Relaxed crystal structures

Cu2NiO3 (Pmmn), relaxed in r2SCAN+U:
{"group": "Pmmn", "origin": 2, "cell": {"a": 4.007, "b": 9.309, "c": 3.149}, "sites": [["Cu", "4e", 0.25, 0.5866, 0.1778], ["Ni", "2a", 0.25, 0.25, 0.3611], ["O", "2b", 0.25, 0.75, 0.5509], ["O", "4e", 0.25, 0.0961, 0.8745]]}
